Relaxed structures: Na(110) on TaN-ended Ta2N(10−11) (ε-Fe2N structure)

The metal film is strained to fit the substrate, and the learned potential PET-MAD placed it. DFT then relaxed the substrate's upper half and the film's two nearest planes, with the rest of the film rigid.

The strained film alone (24 Na atoms), relaxed in r2SCAN+rVV10:
24
Lattice="-5.2859 4.9132 0 -9.1474 -4.9132 0 0 0 31.5161" pbc="T T F"
Na -11.251 0.856 16.721
Na -7.173 1.713 16.786
Na -0.613 0.143 16.856
Na -3.243 2.508 16.883
Na -4.584 -0.787 16.955
Na -8.482 -1.506 17.069
Na -9.19 1.268 19.789
Na -2.573 -0.367 19.889
Na -13.066 0.48 19.868
Na -5.237 2.108 19.866
Na -10.473 -2.013 19.955
Na -6.499 -1.154 19.982
Na -8.463 -1.591 22.936
Na -4.532 -0.772 22.936
Na -0.602 0.047 22.936
Na -11.106 0.866 22.936
Na -7.176 1.684 22.936
Na -3.245 2.503 22.936
Na -10.428 -2.001 25.912
Na -6.498 -1.182 25.912
Na -2.567 -0.363 25.912
Na -13.071 0.456 25.912
Na -9.14 1.275 25.912
Na -5.21 2.094 25.912

The substrate's slab alone (18 N and 36 Ta atoms), relaxed in r2SCAN+rVV10:
54
Lattice="-5.2859 4.9132 0 -9.1474 -4.9132 0 0 0 31.5161" pbc="T T F"
Ta -9.356 -3.283 5.5
Ta -7.426 1.63 5.5
Ta -10.046 2.124 5.998
Ta -2.83 2.124 5.998
Ta -7.069 -0.966 6.497
Ta -5.138 3.947 6.497
N -12.227 -0.848 6.634
N -5.011 -0.848 6.634
Ta -10.133 -0.786 6.986
Ta -2.916 -0.786 6.986
N -8.636 -2.254 7.172
N -6.705 2.659 7.172
Ta -7.184 -3.817 7.468
Ta -5.253 1.096 7.468
N -10.327 1.212 7.834
N -3.11 1.212 7.834
Ta -10.109 -3.59 8.128
Ta -8.179 1.324 8.128
Ta -12.45 -1.741 8.697
Ta -5.233 -1.741 8.697
Ta -8.184 -1.52 9.16
Ta -6.253 3.393 9.16
Ta -10.525 0.354 9.782
Ta -3.309 0.354 9.782
N -8.388 0.46 10.05
N -1.171 0.46 10.05
Ta -8.167 -4.344 10.294
Ta -6.236 0.569 10.294
N -11.983 -0.961 10.627
N -4.766 -0.961 10.627
Ta -10.533 -2.494 10.945
Ta -8.602 2.419 10.945
N -8.403 -2.416 11.16
N -6.473 2.497 11.16
Ta -6.269 -2.27 11.401
Ta -4.339 2.643 11.401
Ta -8.552 -0.456 11.959
Ta -1.335 -0.456 11.959
Ta -11.663 -0.17 12.6
Ta -4.447 -0.17 12.6
Ta -8.611 -3.264 13.153
Ta -6.681 1.649 13.153
N -6.478 -3.151 13.431
N -4.547 1.762 13.431
Ta -9.628 1.764 13.544
Ta -2.412 1.764 13.544
N -8.076 0.294 14.004
N -0.859 0.294 14.004
Ta -6.583 -1.227 14.088
Ta -4.652 3.686 14.088
Ta -9.705 -1.013 14.406
Ta -2.488 -1.013 14.406
N -11.748 -1.33 14.549
N -4.532 -1.33 14.549

The strained film alone (24 Na atoms), relaxed in r2SCAN+rVV10:
24
Lattice="-5.2859 4.9132 0 -9.1474 -4.9132 0 0 0 31.5161" pbc="T T F"
Na -11.112 -2.519 16.574
Na -7.182 -1.7 16.574
Na -3.252 -0.881 16.574
Na -13.755 -0.062 16.574
Na -9.825 0.757 16.574
Na -5.895 1.576 16.574
Na -9.147 -2.109 19.55
Na -5.217 -1.29 19.55
Na -1.287 -0.471 19.55
Na -11.79 0.347 19.55
Na -7.86 1.166 19.55
Na -3.929 1.985 19.55
Na -11.112 -2.519 22.526
Na -7.182 -1.7 22.526
Na -3.252 -0.881 22.526
Na -13.755 -0.062 22.526
Na -9.825 0.757 22.526
Na -5.895 1.576 22.526
Na -9.147 -2.109 25.503
Na -5.217 -1.29 25.503
Na -1.287 -0.471 25.503
Na -11.79 0.347 25.503
Na -7.86 1.166 25.503
Na -3.929 1.985 25.503
